Relaxed structures from a DFT study of B(NMe2)3 adsorbed on hydroxylated α-Al2O3(0001), with 15.3 bridging OH per nm²

They can include metastable forms and reference structures, such as a clean host or a free molecule. Learned potentials proposed many of the starting structures, and made any amorphous part.

A slab (Al49BC6H39N3O84), relaxed in r2SCAN+rVV10 with the first 35 atoms held:
182
Lattice="12.5758 0 0 -6.2879 10.891 0 0 0 28" pbc="T T F"
Al 0.001 0 5
Al 8.085 1.556 5
Al 3.594 3.112 5
Al -0.897 4.668 5
Al 7.187 6.224 5
Al 2.696 7.78 5
Al -1.796 9.335 5
O 11.002 0.59 5.137
O 1.299 1.069 5.137
O 3.871 1.453 5.137
O 6.511 2.146 5.137
O 9.383 2.625 5.137
O -0.621 3.009 5.137
O 2.019 3.702 5.137
O 4.892 4.181 5.137
O 7.464 4.565 5.137
O -2.472 5.258 5.137
O 0.401 5.737 5.137
O 2.972 6.121 5.137
O 5.612 6.814 5.137
O -4.091 7.293 5.137
O -1.519 7.677 5.137
O 1.121 8.369 5.137
O 3.994 8.848 5.137
O 6.565 9.233 5.137
O -3.37 9.925 5.137
O -0.498 10.404 5.137
O 2.074 10.789 5.137
Al 5.391 1.038 6.002
Al 0.899 2.594 6.002
Al 8.984 4.149 6.002
Al 4.492 5.705 6.002
Al 0.001 7.261 6.002
Al -4.49 8.817 6.002
Al 3.594 10.373 6.002
Al 2.696 0.519 6.281
Al 10.78 2.075 6.281
Al 6.289 3.631 6.281
Al 1.797 5.187 6.28
Al -2.694 6.743 6.281
Al 5.391 8.298 6.281
Al 0.899 9.854 6.28
O 4.275 0.066 7.28
O 6.789 0.56 7.279
O 9.598 0.933 7.279
O -0.216 1.621 7.282
O 2.297 2.115 7.277
O 5.107 2.489 7.279
O 7.868 3.177 7.282
O 10.381 3.67 7.279
O 0.613 4.045 7.277
O 3.377 4.733 7.279
O 5.891 5.227 7.278
O 8.699 5.6 7.28
O -1.115 6.289 7.28
O 1.399 6.783 7.277
O 4.209 7.156 7.279
O 6.97 7.845 7.282
O -3.092 8.338 7.279
O -0.284 8.712 7.279
O 2.479 9.4 7.28
O 4.993 9.895 7.279
O -4.774 10.268 7.279
Al 3.594 3.111 8.149
Al -0.898 4.666 8.149
Al 2.697 7.778 8.149
Al 8.086 1.554 8.151
Al 7.187 6.222 8.153
Al -1.796 9.335 8.151
Al -6.285 10.889 8.152
Al 5.386 1.039 8.612
Al 0.895 2.592 8.611
Al 8.978 4.15 8.613
Al 4.49 5.705 8.611
Al -0.003 7.262 8.609
Al -4.493 8.818 8.613
Al 3.593 10.373 8.611
O 8.362 0.121 9.46
O 11.186 0.477 9.469
O 1.113 0.963 9.468
O 3.868 1.676 9.463
O 6.691 2.034 9.474
O 9.196 2.52 9.467
O -0.622 3.233 9.465
O 2.199 3.591 9.462
O 4.705 4.077 9.464
O 7.461 4.787 9.469
O -2.29 5.146 9.469
O 0.212 5.633 9.463
O 2.969 6.345 9.46
O 5.796 6.7 9.472
O 8.298 7.188 9.468
O -1.521 7.9 9.463
O 1.305 8.257 9.465
O 3.808 8.744 9.466
O 6.564 9.456 9.465
O -3.186 9.813 9.47
O -0.684 10.299 9.464
Al 2.698 0.52 10.396
Al 10.781 2.073 10.386
Al 6.283 3.628 10.397
Al 1.795 5.184 10.379
Al -2.694 6.742 10.387
Al 5.392 8.297 10.387
Al 0.901 9.851 10.38
Al 12.556 0.02 10.725
Al 8.063 1.575 10.72
Al 3.568 3.131 10.717
Al -0.924 4.689 10.72
Al 7.165 6.243 10.726
Al 2.674 7.798 10.72
Al -1.816 9.356 10.721
O 6.945 0.434 11.603
H 4.817 0.612 11.642
O 9.604 1.098 11.569
O -0.422 1.543 11.628
O 2.446 2.001 11.601
H 0.333 2.157 11.647
O 5.103 2.675 11.579
O 7.665 3.094 11.635
O -2.045 3.554 11.611
O 0.615 4.22 11.576
O 3.162 4.655 11.614
O 6.049 5.11 11.626
H 3.912 5.273 11.639
O 8.708 5.769 11.571
O -1.32 6.21 11.628
O 1.546 6.667 11.607
H -0.567 6.826 11.646
O 4.215 7.32 11.566
O 6.763 7.765 11.631
O -2.94 8.225 11.614
O -0.275 8.876 11.566
O 2.274 9.319 11.627
O 5.143 9.778 11.613
H 3.029 9.932 11.648
O -4.766 10.432 11.57
O -2.215 10.876 11.629
H 8.422 3.704 11.652
H 7.516 8.381 11.651
H 7.354 0.129 12.417
H -1.641 3.269 12.434
H 6.472 4.795 12.43
H 1.951 6.378 12.428
H -2.536 7.934 12.435
H 5.54 9.489 12.438
H 9.769 1.363 12.473
H 2.797 1.782 12.472
H 5.185 2.974 12.49
H 0.763 4.552 12.462
H 8.872 6.035 12.476
H 4.382 7.576 12.472
H -0.105 9.137 12.47
H -4.575 10.68 12.475
H 6.545 1.779 13.742
H 4.981 0.97 13.824
H 1.028 1.314 13.899
H 4.66 5.265 13.905
H 1.237 3.052 14.01
H 3.162 6.173 14.074
C 5.702 1.546 14.401
C 1.361 2.123 14.56
C 3.887 5.549 14.616
H 6.847 3.989 14.836
H -3.355 10.732 14.765
N 2.747 1.948 14.943
N 5.111 2.777 14.895
B 3.696 3.034 15.001
H 6.081 0.92 15.223
N 3.231 4.387 15.162
H 0.683 2.123 15.427
H 1.269 5.178 15.351
H 4.331 6.186 15.397
C 2.987 0.64 15.518
C 6.103 3.607 15.549
H 3.967 0.599 15.988
C 2.076 4.735 15.956
H 5.634 4.448 16.052
H 2.236 0.419 16.289
H 6.652 3.025 16.302
H 1.681 3.86 16.466
H 2.345 5.476 16.722

A slab (Al49BC6H39N3O84), relaxed in r2SCAN+rVV10 with the first 35 atoms held:
182
Lattice="12.5758 0 0 -6.2879 10.891 0 0 0 28" pbc="T T F"
Al 0.001 0 5
Al 8.085 1.556 5
Al 3.594 3.112 5
Al -0.897 4.668 5
Al 7.187 6.224 5
Al 2.696 7.78 5
Al -1.796 9.335 5
O 11.002 0.59 5.137
O 1.299 1.069 5.137
O 3.871 1.453 5.137
O 6.511 2.146 5.137
O 9.383 2.625 5.137
O -0.621 3.009 5.137
O 2.019 3.702 5.137
O 4.892 4.181 5.137
O 7.464 4.565 5.137
O -2.472 5.258 5.137
O 0.401 5.737 5.137
O 2.972 6.121 5.137
O 5.612 6.814 5.137
O -4.091 7.293 5.137
O -1.519 7.677 5.137
O 1.121 8.369 5.137
O 3.994 8.848 5.137
O 6.565 9.233 5.137
O -3.37 9.925 5.137
O -0.498 10.404 5.137
O 2.074 10.789 5.137
Al 5.391 1.038 6.002
Al 0.899 2.594 6.002
Al 8.984 4.149 6.002
Al 4.492 5.705 6.002
Al 0.001 7.261 6.002
Al -4.49 8.817 6.002
Al 3.594 10.373 6.002
Al 2.694 0.521 6.281
Al 10.781 2.075 6.281
Al 6.289 3.631 6.281
Al 1.797 5.187 6.281
Al -2.695 6.742 6.281
Al 5.391 8.299 6.281
Al 0.9 9.854 6.28
O 4.274 0.067 7.279
O 6.79 0.559 7.276
O 9.601 0.932 7.278
O -0.216 1.623 7.282
O 2.297 2.116 7.276
O 5.108 2.489 7.277
O 7.87 3.175 7.282
O 10.381 3.672 7.278
O 0.613 4.047 7.277
O 3.378 4.734 7.279
O 5.891 5.226 7.276
O 8.698 5.601 7.281
O -1.117 6.292 7.283
O 1.397 6.783 7.277
O 4.209 7.156 7.279
O 6.971 7.844 7.281
O -3.093 8.339 7.282
O -0.286 8.712 7.28
O 2.48 9.399 7.279
O 4.996 9.893 7.28
O -4.775 10.267 7.281
Al 8.09 1.55 8.149
Al 7.185 6.222 8.149
Al 2.697 7.777 8.149
Al -1.798 9.339 8.146
Al 0.003 0.002 8.16
Al 3.594 3.11 8.152
Al -0.897 4.666 8.152
Al 5.388 1.042 8.609
Al 0.896 2.596 8.614
Al 8.98 4.144 8.611
Al 4.486 5.703 8.61
Al -0.006 7.265 8.61
Al -4.493 8.822 8.611
Al 3.601 10.37 8.612
O 8.367 0.117 9.458
O 11.195 0.467 9.47
O 1.113 0.965 9.466
O 3.872 1.685 9.455
O 6.698 2.027 9.471
O 9.204 2.516 9.467
O -0.622 3.239 9.464
O 2.201 3.599 9.457
O 4.709 4.077 9.463
O 7.459 4.778 9.466
O -2.293 5.148 9.467
O 0.205 5.639 9.466
O 2.968 6.347 9.459
O 5.794 6.693 9.471
O 8.291 7.188 9.473
O -1.53 7.907 9.472
O 1.304 8.258 9.465
O 3.811 8.741 9.469
O 6.571 9.442 9.474
O -3.19 9.822 9.477
O -0.677 10.298 9.454
Al 2.699 0.556 10.407
Al 10.796 2.066 10.385
Al 6.284 3.609 10.397
Al 1.791 5.188 10.382
Al -2.704 6.745 10.374
Al 5.395 8.29 10.391
Al 0.907 9.85 10.379
Al 0.01 0.003 10.74
Al 8.076 1.568 10.719
Al 3.575 3.146 10.723
Al -0.93 4.699 10.726
Al 7.149 6.202 10.717
Al 2.676 7.797 10.72
Al -1.804 9.379 10.706
O 4.094 0.005 11.607
O 6.951 0.43 11.597
H 4.833 0.636 11.627
O 9.616 1.09 11.566
O -0.416 1.54 11.612
O 2.44 2.037 11.578
H 0.35 2.139 11.647
O 5.107 2.663 11.573
O 7.674 3.084 11.632
O -2.044 3.556 11.616
H 8.436 3.687 11.645
O 0.609 4.234 11.575
O 3.163 4.67 11.611
O 6.041 5.082 11.623
H 3.905 5.296 11.64
O 8.709 5.78 11.558
O -1.346 6.238 11.623
O 1.539 6.676 11.602
H -0.588 6.848 11.646
O 4.216 7.317 11.568
O -2.996 8.288 11.622
O -0.285 8.876 11.568
O 2.276 9.317 11.626
O 5.171 9.763 11.621
H 3.025 9.937 11.648
O -4.739 10.559 11.644
O 6.749 7.709 11.651
H 7.583 8.191 11.663
H -4.308 9.734 11.882
H 7.346 0.135 12.42
H -1.631 3.263 12.433
H 6.447 4.776 12.439
H 1.924 6.391 12.434
H 9.788 1.343 12.472
H 2.699 1.737 12.455
H 5.188 2.934 12.492
H 0.788 4.512 12.473
H 8.9 5.953 12.478
H 4.376 7.577 12.475
H -2.609 7.99 12.451
H -0.12 9.151 12.47
H 5.562 9.503 12.459
H 4.989 0.926 13.799
H 1.057 1.178 13.815
H 6.543 1.763 13.761
H 4.611 5.185 13.945
H 1.185 2.926 13.995
H 3.101 6.08 14.081
C 5.69 1.502 14.399
C 1.332 1.978 14.51
C 3.817 5.457 14.638
H -3.334 10.645 14.657
N 2.717 1.841 14.921
N 5.069 2.712 14.905
H 6.789 3.949 14.92
B 3.645 2.938 14.995
H 6.068 0.865 15.214
N 3.159 4.285 15.157
H 1.19 5.063 15.314
C 2.985 0.517 15.447
H 0.64 1.928 15.364
H 4.234 6.093 15.434
C 6.032 3.539 15.603
H 3.958 0.482 15.93
C 1.986 4.614 15.931
H 5.539 4.362 16.113
H 2.229 0.249 16.197
H 6.571 2.948 16.357
H 1.583 3.727 16.415
H 2.232 5.344 16.714

A slab (Al49BC6H39N3O84), relaxed in r2SCAN+rVV10 with the first 35 atoms held:
182
Lattice="12.5758 0 0 -6.2879 10.891 0 0 0 28" pbc="T T F"
Al 0.001 0 5
Al 8.085 1.556 5
Al 3.594 3.112 5
Al -0.897 4.668 5
Al 7.187 6.224 5
Al 2.696 7.78 5
Al -1.796 9.335 5
O 11.002 0.59 5.137
O 1.299 1.069 5.137
O 3.871 1.453 5.137
O 6.511 2.146 5.137
O 9.383 2.625 5.137
O -0.621 3.009 5.137
O 2.019 3.702 5.137
O 4.892 4.181 5.137
O 7.464 4.565 5.137
O -2.472 5.258 5.137
O 0.401 5.737 5.137
O 2.972 6.121 5.137
O 5.612 6.814 5.137
O -4.091 7.293 5.137
O -1.519 7.677 5.137
O 1.121 8.369 5.137
O 3.994 8.848 5.137
O 6.565 9.233 5.137
O -3.37 9.925 5.137
O -0.498 10.404 5.137
O 2.074 10.789 5.137
Al 5.391 1.038 6.002
Al 0.899 2.594 6.002
Al 8.984 4.149 6.002
Al 4.492 5.705 6.002
Al 0.001 7.261 6.002
Al -4.49 8.817 6.002
Al 3.594 10.373 6.002
Al 2.696 0.52 6.28
Al 10.781 2.075 6.281
Al 6.288 3.632 6.282
Al 1.798 5.187 6.281
Al -2.694 6.742 6.281
Al 5.39 8.298 6.282
Al 0.898 9.854 6.28
O 4.275 0.065 7.279
O 6.788 0.56 7.28
O 9.595 0.932 7.281
O -0.216 1.62 7.28
O 2.3 2.114 7.279
O 5.106 2.488 7.28
O 7.868 3.178 7.28
O 10.383 3.67 7.276
O 0.617 4.043 7.278
O 3.377 4.734 7.28
O 5.891 5.228 7.278
O 8.701 5.601 7.279
O -1.113 6.287 7.28
O 1.399 6.785 7.279
O 4.208 7.159 7.278
O 6.971 7.845 7.282
O -3.092 8.337 7.276
O -0.284 8.713 7.28
O 2.476 9.402 7.284
O 4.99 9.894 7.279
O -4.775 10.267 7.278
Al 8.083 1.559 8.148
Al -0.894 4.663 8.15
Al -1.798 9.334 8.145
Al -6.287 10.889 8.149
Al 3.595 3.114 8.158
Al 7.188 6.222 8.156
Al 2.698 7.778 8.153
Al 5.388 1.041 8.609
Al 0.903 2.592 8.611
Al 8.982 4.154 8.61
Al 4.492 5.709 8.614
Al -0.001 7.257 8.611
Al -4.498 8.812 8.61
Al 3.586 10.376 8.613
O 8.351 0.126 9.475
O 11.183 0.479 9.468
O 1.114 0.963 9.465
O 3.874 1.663 9.47
O 6.691 2.041 9.475
O 9.204 2.52 9.458
O -0.617 3.229 9.461
O 2.212 3.578 9.468
O 4.705 4.075 9.462
O 7.466 4.796 9.459
O -2.282 5.139 9.468
O 0.222 5.627 9.463
O 2.973 6.351 9.459
O 5.798 6.709 9.466
O 8.302 7.186 9.47
O -1.523 7.891 9.461
O 1.297 8.26 9.474
O 3.8 8.75 9.47
O 6.562 9.457 9.464
O -3.192 9.806 9.462
O -0.692 10.301 9.468
Al 2.697 0.51 10.383
Al 10.786 2.074 10.385
Al 6.291 3.662 10.396
Al 1.815 5.176 10.379
Al -2.691 6.724 10.397
Al 5.386 8.299 10.389
Al 0.883 9.855 10.385
Al 12.553 0.02 10.718
Al 8.077 1.598 10.709
Al 3.602 3.114 10.738
Al -0.905 4.681 10.719
Al 7.172 6.254 10.735
Al 2.664 7.809 10.726
Al -1.837 9.314 10.709
O 6.892 0.504 11.626
O 9.597 1.101 11.573
O -0.419 1.541 11.628
O 2.472 1.984 11.616
H 0.328 2.163 11.645
O 5.143 2.779 11.636
O 7.68 3.114 11.609
O -2.033 3.552 11.61
H 8.422 3.74 11.645
O 0.635 4.2 11.563
O 3.178 4.649 11.612
O 6.023 5.146 11.581
H 3.947 5.244 11.647
O 8.712 5.752 11.567
O -1.308 6.198 11.627
O 1.555 6.657 11.606
H -0.559 6.817 11.639
O 4.205 7.342 11.572
O 6.764 7.779 11.628
O -2.951 8.196 11.602
H 7.512 8.4 11.646
O -0.288 8.908 11.572
O 2.25 9.345 11.63
O 5.137 9.786 11.609
O -4.773 10.441 11.578
O -2.244 10.822 11.636
H 4.873 0.421 11.655
H 3.009 9.952 11.651
H 5.577 1.961 11.894
H 7.291 0.19 12.443
H -1.634 3.265 12.435
H 6.254 4.782 12.438
H 1.973 6.348 12.413
H 5.531 9.502 12.437
H 9.754 1.384 12.473
H 2.87 1.722 12.451
H 0.81 4.452 12.47
H 8.898 5.981 12.477
H 4.381 7.582 12.481
H -2.611 7.987 12.478
H -0.195 9.146 12.498
H -4.631 10.782 12.46
H -0.488 7.148 13.831
H 1.1 7.916 13.772
H 8.161 7.559 13.876
H 5.648 0.527 13.988
H 4.171 1.482 14.046
H -4.178 9.294 13.989
C 0.244 7.699 14.42
C -4.078 8.363 14.541
C 4.838 0.845 14.641
H -2.554 6.053 14.778
N -2.7 8.165 14.942
N -0.318 8.938 14.923
H 1.455 10.099 14.914
B -1.729 9.231 15.014
H 0.6 7.051 15.236
N -2.159 10.594 15.167
H 2.184 0.548 15.277
H 5.256 1.482 15.435
H -4.767 8.375 15.399
C -2.493 6.856 15.528
C 0.686 9.728 15.607
C 2.957 0.09 15.915
H -1.52 6.797 16.009
H 0.234 10.576 16.115
H -3.257 6.653 16.29
H 1.203 9.119 16.361
H -3.768 10.122 16.419
H 3.218 0.832 16.681
